Relaxed structures: Fm-3m TbAs(100) on Pbam Bi2Al4O9(100)

8 cells of TbAs(100) on 3 of Bi2Al4O9(100), with [011] along [010]; the film is strained by +3.4% and −1.6% in the plane and +0.0% along its normal. The learned potential PET-MAD placed the film on the substrate, for up to three pairs of terminations. DFT then relaxed up to 6 Å on each side of the interface, with the rest of the substrate held and the rest of the film rigid, and the same atoms of each slab alone.

The interface (60 Al, 32 As, 30 Bi, 135 O and 32 Tb atoms), relaxed in r2SCAN+rVV10:
289
Lattice="0 8.1016 0 -17.0299 0 0 0 0 46.08" pbc="T T F"
Bi -11.352 1.064 7.055
Bi -5.675 1.064 7.055
Bi 0.001 1.064 7.055
O -11.352 7.503 8.268
O -5.676 7.503 8.268
O 0.001 7.503 8.268
O -15.659 1.789 8.379
O -12.726 1.779 8.383
O -9.983 1.789 8.379
O -7.049 1.779 8.383
O -4.306 1.789 8.379
O -1.372 1.779 8.383
O -14.193 7.452 8.469
O -8.516 7.452 8.469
O -2.84 7.452 8.469
Al -14.192 2.262 9.152
Al -8.516 2.262 9.152
Al -2.839 2.262 9.152
Al -15.594 7.83 9.433
Al -12.789 7.832 9.429
Al -9.917 7.83 9.433
Al -7.113 7.832 9.429
Al -4.24 7.83 9.433
Al -1.436 7.832 9.429
O -14.193 3.84 9.773
O -8.516 3.84 9.773
O -2.839 3.84 9.773
O -11.354 0.478 10.506
O -5.678 0.478 10.506
O -0.001 0.478 10.506
O -14.196 0.953 10.473
O -8.52 0.953 10.473
O -2.843 0.953 10.473
O -15.581 6.399 10.574
O -12.803 6.402 10.575
O -9.905 6.399 10.574
O -7.126 6.402 10.575
O -4.228 6.399 10.574
O -1.449 6.402 10.575
Al -14.191 5.299 10.698
Al -8.514 5.299 10.698
Al -2.838 5.299 10.698
Bi -11.353 2.693 10.824
Bi -5.677 2.693 10.824
Bi 0 2.693 10.824
Bi -11.354 6.749 12.099
Bi -5.677 6.749 12.099
Bi -0.001 6.749 12.099
Al -14.192 1.318 12.244
Al -8.516 1.318 12.244
Al -2.839 1.318 12.244
O -11.353 4.592 12.287
O -5.676 4.592 12.287
O 0 4.592 12.287
O -15.623 2.356 12.423
O -12.761 2.356 12.42
O -9.947 2.356 12.423
O -7.085 2.356 12.42
O -4.27 2.356 12.423
O -1.408 2.356 12.42
O -14.192 4.758 12.367
O -8.515 4.758 12.367
O -2.839 4.758 12.367
O -14.192 0 13.388
O -8.515 0 13.388
O -2.838 0 13.388
Al -15.553 4.051 13.388
Al -12.831 4.051 13.388
Al -9.876 4.051 13.388
Al -7.154 4.051 13.388
Al -4.199 4.051 13.388
Al -1.477 4.051 13.388
O -14.192 3.345 14.445
O -8.515 3.345 14.445
O -2.838 3.345 14.445
O -15.609 5.721 14.361
O -12.774 5.721 14.361
O -9.932 5.721 14.361
O -7.098 5.721 14.361
O -4.256 5.721 14.361
O -1.421 5.721 14.361
O -11.353 3.496 14.489
O -5.677 3.496 14.489
O 0 3.496 14.489
Al -14.192 6.788 14.532
Al -8.515 6.788 14.532
Al -2.838 6.788 14.532
Bi -11.353 1.337 14.672
Bi -5.677 1.337 14.672
Bi 0 1.337 14.672
Bi -11.353 5.388 15.951
Bi -5.677 5.388 15.951
Bi 0 5.388 15.951
Al -14.192 2.737 16.091
Al -8.515 2.737 16.091
Al -2.838 2.737 16.091
O -11.353 7.547 16.134
O -5.677 7.547 16.134
O 0 7.547 16.134
O -14.192 7.396 16.178
O -8.515 7.396 16.178
O -2.838 7.396 16.178
O -15.609 1.67 16.262
O -12.774 1.67 16.262
O -9.932 1.67 16.262
O -7.098 1.67 16.262
O -4.256 1.67 16.262
O -1.421 1.67 16.262
Al -15.553 0 17.235
Al -12.831 0 17.235
Al -9.876 0 17.235
Al -7.154 0 17.235
Al -4.199 0 17.235
Al -1.477 0 17.235
O -14.192 4.051 17.235
O -8.515 4.051 17.235
O -2.838 4.051 17.235
O -15.609 6.432 18.209
O -12.774 6.432 18.209
O -9.932 6.432 18.209
O -7.098 6.432 18.209
O -4.256 6.432 18.209
O -1.421 6.432 18.209
O -11.353 0.554 18.337
O -5.677 0.554 18.337
O 0 0.554 18.337
O -14.192 0.706 18.293
O -8.515 0.706 18.293
O -2.838 0.706 18.293
Al -14.192 5.364 18.38
Al -8.515 5.364 18.38
Al -2.838 5.364 18.38
Bi -11.353 2.713 18.52
Bi -5.677 2.713 18.52
Bi 0 2.713 18.52
Bi -11.353 6.764 19.798
Bi -5.677 6.764 19.798
Bi 0 6.764 19.798
Al -14.192 1.313 19.938
Al -8.515 1.313 19.938
Al -2.838 1.313 19.938
O -11.353 4.605 19.981
O -5.677 4.605 19.981
O 0 4.605 19.981
O -14.192 4.757 20.026
O -8.515 4.757 20.026
O -2.838 4.757 20.026
O -15.609 2.381 20.109
O -12.774 2.381 20.109
O -9.932 2.381 20.109
O -7.098 2.381 20.109
O -4.256 2.381 20.109
O -1.421 2.381 20.109
O -14.192 0 21.083
O -8.515 0 21.083
O -2.838 0 21.083
Al -15.553 4.051 21.083
Al -12.831 4.051 21.083
Al -9.876 4.051 21.083
Al -7.154 4.051 21.083
Al -4.199 4.051 21.083
Al -1.477 4.051 21.083
O -12.756 5.737 22.029
O -9.951 5.739 22.041
O -1.401 5.758 22.005
O -14.196 3.332 22.102
O -8.513 3.337 22.106
O -2.842 3.357 22.118
O -15.623 5.741 22.072
O -7.074 5.744 22.058
O -4.252 5.771 22.069
O -11.357 3.505 22.199
O -5.666 3.516 22.206
O 0.001 3.522 22.194
Al -14.182 6.776 22.202
Al -8.515 6.774 22.203
Al -2.814 6.796 22.26
Bi -11.368 1.335 22.407
Bi -5.665 1.345 22.43
Bi -0.012 1.367 22.378
Bi -11.358 5.397 23.633
Bi -0.037 5.425 23.627
Bi -5.649 5.412 23.656
Al -14.202 2.762 23.763
Al -8.533 2.768 23.769
Al -2.878 2.837 23.793
O -15.597 1.667 23.911
O -12.814 1.678 23.931
O -9.923 1.678 23.923
O -7.134 1.68 23.932
O -1.45 1.784 23.925
O -0.053 7.649 23.937
O -4.227 1.692 23.972
O -14.143 7.16 23.954
O -8.545 7.166 23.956
O -11.373 7.623 23.982
O -5.641 7.643 23.999
O -2.688 7.109 24.079
O -14.159 4.216 24.684
O -8.589 4.226 24.691
O -2.97 4.296 24.714
Al -15.635 0.193 25.04
Al -1.467 0.361 25.026
Al -12.834 0.227 25.063
Al -9.942 0.233 25.069
Al -7.144 0.218 25.065
Al -4.287 0.274 25.176
Al -14.186 5.812 25.222
Al -8.558 5.824 25.228
Al -2.813 5.833 25.436
O -15.732 6.327 25.787
O -7.066 6.361 25.891
O -14.252 0.613 26.019
O -8.54 0.645 26.022
O -12.774 6.353 26.046
O -10.001 6.384 25.989
O -2.832 0.673 26.055
O -4.306 6.464 26.087
O -0.062 0.469 26.244
O -11.394 0.572 26.279
O -5.742 0.576 26.323
O -1.5 5.987 26.553
Bi -16.92 6.858 27.406
Bi -5.8 6.917 27.409
Bi -11.372 6.955 27.392
As -9.119 0.046 30.228
As -13.373 0.055 30.238
As -13.364 4.126 30.237
As -9.125 4.121 30.243
As -4.871 4.142 30.203
As -0.587 4.139 30.217
As -4.837 0.099 30.282
As -0.63 0.108 30.297
Tb -15.488 2.101 30.305
Tb -11.245 2.093 30.324
Tb -7.004 2.096 30.301
Tb -2.73 2.107 30.278
Tb -15.485 6.134 30.419
Tb -7.01 6.125 30.44
Tb -2.727 6.138 30.376
Tb -11.242 6.116 30.491
Tb -13.375 0.065 33.168
Tb -9.119 0.066 33.169
Tb -4.857 0.068 33.171
Tb -0.605 0.068 33.175
As -15.502 2.084 33.17
As -11.246 2.08 33.179
As -6.988 2.083 33.167
As -2.733 2.095 33.168
Tb -13.379 4.097 33.171
Tb -9.115 4.094 33.174
Tb -4.855 4.103 33.153
Tb -0.605 4.104 33.154
As -15.503 6.136 33.22
As -6.988 6.134 33.228
As -2.731 6.135 33.197
As -11.246 6.132 33.258
As -13.377 0.06 36.069
As -9.119 0.06 36.069
As -4.862 0.06 36.069
As -0.604 0.06 36.069
Tb -15.502 2.087 36.1
Tb -11.245 2.087 36.1
Tb -6.987 2.087 36.1
Tb -2.73 2.087 36.1
As -13.377 4.111 36.069
As -9.119 4.111 36.069
As -4.862 4.111 36.069
As -0.604 4.111 36.069
Tb -15.502 6.138 36.1
Tb -11.245 6.138 36.1
Tb -6.987 6.138 36.1
Tb -2.73 6.138 36.1
Tb -13.377 0.065 38.883
Tb -9.119 0.065 38.883
Tb -4.862 0.065 38.883
Tb -0.604 0.065 38.883
Tb -13.377 4.115 38.883
Tb -9.119 4.115 38.883
Tb -4.862 4.115 38.883
Tb -0.604 4.115 38.883
As -15.504 2.088 39.023
As -11.246 2.088 39.023
As -6.989 2.088 39.023
As -2.731 2.088 39.023
As -15.504 6.139 39.023
As -11.246 6.139 39.023
As -6.989 6.139 39.023
As -2.731 6.139 39.023

The strained slab of Fm-3m TbAs(100) alone (32 As and 32 Tb atoms), relaxed in r2SCAN+rVV10:
64
Lattice="0 8.1016 0 -17.0299 0 0 0 0 22.4" pbc="T T F"
As -13.377 0.04 6.814
As -9.12 0.04 6.814
As -4.862 0.04 6.814
As -0.605 0.04 6.814
As -13.377 4.091 6.814
As -9.12 4.091 6.814
As -4.862 4.091 6.814
As -0.605 4.091 6.814
Tb -15.508 2.067 6.959
Tb -11.25 2.067 6.959
Tb -6.993 2.067 6.959
Tb -2.735 2.067 6.959
Tb -15.508 6.118 6.959
Tb -11.25 6.118 6.959
Tb -6.993 6.118 6.959
Tb -2.735 6.118 6.959
Tb -13.377 0.039 9.734
Tb -9.119 0.039 9.734
Tb -4.862 0.039 9.734
Tb -0.604 0.039 9.734
Tb -13.377 4.089 9.734
Tb -9.119 4.089 9.734
Tb -4.862 4.089 9.734
Tb -0.604 4.089 9.734
As -15.507 2.064 9.776
As -11.249 2.064 9.776
As -6.992 2.064 9.776
As -2.735 2.064 9.776
As -15.507 6.114 9.776
As -11.249 6.114 9.776
As -6.992 6.114 9.776
As -2.735 6.114 9.776
As -13.377 0.035 12.632
As -9.119 0.035 12.632
As -4.862 0.035 12.632
As -0.604 0.035 12.632
As -13.377 4.086 12.632
As -9.119 4.086 12.632
As -4.862 4.086 12.632
As -0.604 4.086 12.632
Tb -15.502 2.062 12.663
Tb -11.245 2.062 12.663
Tb -6.988 2.062 12.663
Tb -2.73 2.062 12.663
Tb -15.502 6.113 12.663
Tb -11.245 6.113 12.663
Tb -6.988 6.113 12.663
Tb -2.73 6.113 12.663
Tb -13.377 0.04 15.445
Tb -9.12 0.04 15.445
Tb -4.862 0.04 15.445
Tb -0.605 0.04 15.445
Tb -13.377 4.09 15.445
Tb -9.12 4.09 15.445
Tb -4.862 4.09 15.445
Tb -0.605 4.09 15.445
As -15.504 2.063 15.586
As -11.246 2.063 15.586
As -6.989 2.063 15.586
As -2.731 2.063 15.586
As -15.504 6.114 15.586
As -11.246 6.114 15.586
As -6.989 6.114 15.586
As -2.731 6.114 15.586
